Relaxed structures: F-43m ZnTe(111)A on R-3m Bi2Te2Se(0001)

4 cells of ZnTe(111)A on 4 of Bi2Te2Se(0001), with [1-10] along [1-210]; the film is strained by +0.1% and +0.1% in the plane and +0.1% along its normal. The learned potential PET-MAD placed the film on the substrate, for up to three pairs of terminations. DFT then relaxed up to 6 Å on each side of the interface, with the rest of the substrate held and the rest of the film rigid, and the same atoms of each slab alone.

The interface (24 Bi, 12 Se, 52 Te and 28 Zn atoms), relaxed in r2SCAN+rVV10:
116
Lattice="8.6126 0 0 -4.3063 7.4588 0 0 0 67.2" pbc="T T F"
Te 0.008 0.005 6.955
Te 4.315 0.005 6.955
Te -2.145 3.734 6.955
Te 2.162 3.734 6.955
Bi 2.159 1.248 8.71
Bi 6.466 1.248 8.71
Bi 0.006 4.977 8.71
Bi 4.313 4.977 8.71
Se 0.005 2.49 10.561
Se 4.311 2.49 10.561
Se -2.148 6.219 10.561
Se 2.158 6.219 10.561
Bi 0 0 12.398
Bi 4.306 0 12.398
Bi -2.153 3.729 12.398
Bi 2.153 3.729 12.398
Te 2.153 1.243 14.157
Te 6.46 1.243 14.157
Te 0 4.973 14.157
Te 4.306 4.973 14.157
Te 0 2.486 17.261
Te 4.306 2.486 17.261
Te -2.153 6.216 17.261
Te 2.153 6.216 17.261
Bi 0 0 19.02
Bi 4.306 0 19.02
Bi -2.153 3.729 19.02
Bi 2.153 3.729 19.02
Se 2.153 1.243 20.866
Se 6.46 1.243 20.866
Se 0 4.973 20.866
Se 4.306 4.973 20.866
Bi 0 2.486 22.713
Bi 4.306 2.486 22.713
Bi -2.153 6.216 22.713
Bi 2.153 6.216 22.713
Te 0 0 24.471
Te 4.306 0 24.471
Te -2.153 3.729 24.471
Te 2.153 3.729 24.471
Te 2.153 1.243 27.576
Te 6.46 1.243 27.576
Te 0 4.973 27.576
Te 4.306 4.973 27.576
Bi 0 2.486 29.335
Bi 4.306 2.486 29.335
Bi -2.153 6.216 29.335
Bi 2.153 6.216 29.335
Se 2.148 3.727 31.183
Se 6.456 3.728 31.181
Se -0.005 7.456 31.181
Se 4.304 7.456 31.156
Bi 2.181 1.258 33.018
Bi 6.424 1.257 33.017
Bi 4.301 4.93 33.018
Bi -0.005 4.968 33.008
Te -2.164 6.214 34.749
Te -0.009 2.483 34.751
Te 4.299 2.483 34.815
Te 2.145 6.214 34.751
Zn -0.007 2.642 37.725
Zn -2.036 6.129 37.721
Zn 2 6.118 37.726
Te 4.29 0.205 38.005
Te 2.35 3.598 38.003
Te 6.257 3.613 38.004
Te 4.291 7.45 38.064
Zn 2.143 3.714 40.639
Zn 6.446 3.716 40.641
Zn -0.014 7.444 40.641
Zn 4.292 7.446 40.728
Te -0.009 4.956 41.53
Te 2.149 1.231 41.554
Te 6.439 1.233 41.554
Te 4.296 4.95 41.554
Zn 2.135 1.231 44.182
Zn 6.441 1.231 44.182
Zn -0.019 4.96 44.182
Zn 4.288 4.96 44.182
Te -0.019 2.474 45.061
Te 4.288 2.474 45.061
Te -2.172 6.203 45.061
Te 2.134 6.203 45.061
Zn -0.019 2.474 47.698
Zn 4.288 2.474 47.698
Zn -2.172 6.203 47.698
Zn 2.134 6.203 47.698
Te 2.135 3.717 48.577
Te 6.441 3.717 48.577
Te -0.019 7.447 48.577
Te 4.288 7.447 48.577
Zn 2.135 3.717 51.214
Zn 6.441 3.717 51.214
Zn -0.019 7.447 51.214
Zn 4.288 7.447 51.214
Te 2.135 1.231 52.093
Te 6.441 1.231 52.093
Te -0.019 4.96 52.093
Te 4.288 4.96 52.093
Zn 2.135 1.231 54.73
Zn 6.441 1.231 54.73
Zn -0.019 4.96 54.73
Zn 4.288 4.96 54.73
Te 2.133 6.203 55.347
Te -0.022 2.477 55.674
Te 4.288 2.476 55.671
Te -2.174 6.2 55.675
Zn 2.114 6.211 57.829
Zn -0.174 2.575 58.364
Zn 4.423 2.559 58.36
Zn -2.18 6.051 58.364
Te 2.124 3.793 59.166
Te 0.034 7.414 59.164
Te 4.215 7.425 59.153
Te 6.425 3.73 59.492
Zn 2.141 6.207 60.261

The strained slab of F-43m ZnTe(111)A alone (28 Te and 28 Zn atoms), relaxed in r2SCAN+rVV10:
56
Lattice="8.6126 0 0 -4.3063 7.4588 0 0 0 35.84" pbc="T T F"
Te 4.288 0.198 6.794
Zn -0.005 2.654 6.774
Te 2.36 3.583 6.793
Te 6.254 3.604 6.793
Zn -2.026 6.114 6.774
Zn 1.983 6.095 6.773
Te 4.286 7.443 6.841
Zn 2.154 3.701 9.439
Zn 6.439 3.704 9.44
Zn -0.012 7.447 9.44
Zn 4.293 7.439 9.521
Te -0.007 4.948 10.341
Te 2.149 1.222 10.37
Te 6.443 1.225 10.37
Te 4.298 4.945 10.37
Zn 2.141 1.219 12.996
Zn 6.447 1.219 12.996
Zn -0.012 4.948 12.996
Zn 4.294 4.948 12.996
Te -0.012 2.462 13.874
Te 4.294 2.462 13.874
Te -2.165 6.191 13.874
Te 2.141 6.191 13.874
Zn -0.012 2.462 16.511
Zn 4.294 2.462 16.511
Zn -2.165 6.191 16.511
Zn 2.141 6.191 16.511
Te 2.141 3.705 17.39
Te 6.447 3.705 17.39
Te -0.012 7.435 17.39
Te 4.294 7.435 17.39
Zn 2.141 3.705 20.027
Zn 6.447 3.705 20.027
Zn -0.012 7.435 20.027
Zn 4.294 7.435 20.027
Te 2.141 1.219 20.906
Te 6.447 1.219 20.906
Te -0.012 4.948 20.906
Te 4.294 4.948 20.906
Zn 2.141 1.219 23.543
Zn 6.447 1.219 23.543
Zn -0.012 4.948 23.543
Zn 4.294 4.948 23.543
Te 2.14 6.191 24.16
Te -0.015 2.465 24.487
Te 4.295 2.464 24.485
Te -2.167 6.188 24.488
Zn 2.12 6.199 26.643
Zn 4.429 2.547 27.174
Zn -0.168 2.563 27.177
Zn -2.173 6.039 27.177
Te 2.13 3.781 27.98
Te 0.041 7.402 27.978
Te 4.222 7.413 27.966
Te 6.432 3.718 28.305
Zn 2.148 6.195 29.074

The interface (24 Bi, 12 Se, 52 Te and 28 Zn atoms), relaxed in r2SCAN+rVV10:
116
Lattice="8.6126 0 0 -4.3063 7.4588 0 0 0 69.12" pbc="T T F"
Te 0.008 0.005 7.318
Te 4.315 0.005 7.318
Te -2.145 3.734 7.318
Te 2.162 3.734 7.318
Bi 2.159 1.248 9.073
Bi 6.466 1.248 9.073
Bi 0.006 4.977 9.073
Bi 4.313 4.977 9.073
Se 0.005 2.49 10.924
Se 4.311 2.49 10.924
Se -2.148 6.219 10.924
Se 2.158 6.219 10.924
Bi 0 0 12.76
Bi 4.306 0 12.76
Bi -2.153 3.729 12.76
Bi 2.153 3.729 12.76
Te 2.153 1.243 14.519
Te 6.46 1.243 14.519
Te 0 4.973 14.519
Te 4.306 4.973 14.519
Te 0 2.486 17.623
Te 4.306 2.486 17.623
Te -2.153 6.216 17.623
Te 2.153 6.216 17.623
Bi 0 0 19.382
Bi 4.306 0 19.382
Bi -2.153 3.729 19.382
Bi 2.153 3.729 19.382
Se 2.153 1.243 21.229
Se 6.46 1.243 21.229
Se 0 4.973 21.229
Se 4.306 4.973 21.229
Bi 0 2.486 23.075
Bi 4.306 2.486 23.075
Bi -2.153 6.216 23.075
Bi 2.153 6.216 23.075
Te 0 0 24.834
Te 4.306 0 24.834
Te -2.153 3.729 24.834
Te 2.153 3.729 24.834
Te 2.153 1.243 27.938
Te 6.46 1.243 27.938
Te 0 4.973 27.938
Te 4.306 4.973 27.938
Bi 0 2.486 29.697
Bi 4.306 2.486 29.697
Bi -2.153 6.216 29.697
Bi 2.153 6.216 29.697
Se -0.006 0.05 31.523
Se -2.131 3.715 31.523
Se 2.106 3.708 31.523
Se 4.296 0.005 31.581
Bi 4.269 4.992 33.306
Bi 2.141 1.248 33.405
Bi 6.461 1.254 33.404
Bi -0.011 4.962 33.403
Te 4.295 2.577 35.102
Te -2.24 6.177 35.102
Te 2.172 6.202 35.129
Te -0.011 2.49 35.193
Te 3.986 0.183 37.583
Zn 5.309 1.512 39.364
Zn -0.811 5.829 39.363
Zn 0.976 1.921 40.16
Te -1.244 3.202 40.248
Zn 3.298 5.553 40.46
Te 3.304 3.002 40.566
Te -3.102 6.823 40.565
Te 1.154 6.789 40.89
Zn -1.104 3.121 43.059
Zn 3.239 3.106 43.224
Zn -3.226 6.826 43.224
Zn 1.088 6.828 43.435
Te 3.235 0.616 44.119
Te 7.542 0.616 44.119
Te 1.082 4.346 44.119
Te 5.388 4.346 44.119
Zn 3.235 0.616 46.756
Zn 7.542 0.616 46.756
Zn 1.082 4.346 46.756
Zn 5.388 4.346 46.756
Te 1.082 1.859 47.635
Te 5.388 1.859 47.635
Te -1.071 5.589 47.635
Te 3.235 5.589 47.635
Zn 1.082 1.859 50.272
Zn 5.388 1.859 50.272
Zn -1.071 5.589 50.272
Zn 3.235 5.589 50.272
Te -1.071 3.102 51.151
Te 3.235 3.102 51.151
Te -3.224 6.832 51.151
Te 1.082 6.832 51.151
Zn -1.071 3.102 53.788
Zn 3.235 3.102 53.788
Zn -3.224 6.832 53.788
Zn 1.082 6.832 53.788
Te 3.235 0.616 54.667
Te 7.542 0.616 54.667
Te 1.082 4.346 54.667
Te 5.388 4.346 54.667
Zn 3.23 0.608 57.303
Zn 7.536 0.627 57.294
Zn 1.058 4.366 57.302
Zn 5.399 4.364 57.302
Te 1.087 1.878 58.186
Te 5.369 1.876 58.187
Te -1.079 5.6 58.155
Te 3.227 5.583 58.183
Zn 0.575 1.591 60.743
Zn 5.876 1.588 60.745
Zn 3.223 6.176 60.737
Zn -1.082 5.609 60.78
Te -1.082 3.176 61.888
Te -3.188 6.819 61.893
Te 1.024 6.82 61.889

The strained slab of F-43m ZnTe(111)A alone (28 Te and 28 Zn atoms), relaxed in r2SCAN+rVV10:
56
Lattice="8.6126 0 0 -4.3063 7.4588 0 0 0 38.4" pbc="T T F"
Te 4.056 0.137 6.957
Zn 5.22 1.458 8.835
Zn -0.813 5.926 8.835
Zn 0.902 1.963 9.759
Te -1.313 3.236 9.771
Zn 3.291 5.556 9.975
Te 3.268 2.999 10.085
Te -3.12 6.854 10.085
Te 1.143 6.791 10.412
Zn -1.133 3.137 12.568
Zn 3.218 3.118 12.746
Zn -3.247 6.838 12.746
Zn 1.063 6.842 12.958
Te 3.211 0.629 13.638
Te 7.517 0.629 13.638
Te 1.058 4.359 13.638
Te 5.364 4.359 13.638
Zn 3.211 0.629 16.275
Zn 7.517 0.629 16.275
Zn 1.058 4.359 16.275
Zn 5.364 4.359 16.275
Te 1.058 1.872 17.154
Te 5.364 1.872 17.154
Te -1.095 5.602 17.154
Te 3.211 5.602 17.154
Zn 1.058 1.872 19.791
Zn 5.364 1.872 19.791
Zn -1.095 5.602 19.791
Zn 3.211 5.602 19.791
Te -1.095 3.115 20.67
Te 3.211 3.115 20.67
Te -3.248 6.845 20.67
Te 1.058 6.845 20.67
Zn -1.095 3.115 23.306
Zn 3.211 3.115 23.306
Zn -3.248 6.845 23.306
Zn 1.058 6.845 23.306
Te 3.211 0.629 24.186
Te 7.517 0.629 24.186
Te 1.058 4.359 24.186
Te 5.364 4.359 24.186
Zn 3.205 0.621 26.821
Zn 7.512 0.64 26.813
Zn 1.033 4.379 26.82
Zn 5.375 4.377 26.821
Te 1.063 1.891 27.704
Te 5.344 1.889 27.706
Te -1.103 5.613 27.674
Te 3.203 5.596 27.702
Zn 0.551 1.604 30.261
Zn 5.851 1.601 30.264
Zn -1.106 5.622 30.299
Zn 3.199 6.189 30.256
Te -1.107 3.189 31.407
Te -3.212 6.832 31.412
Te 1 6.833 31.408
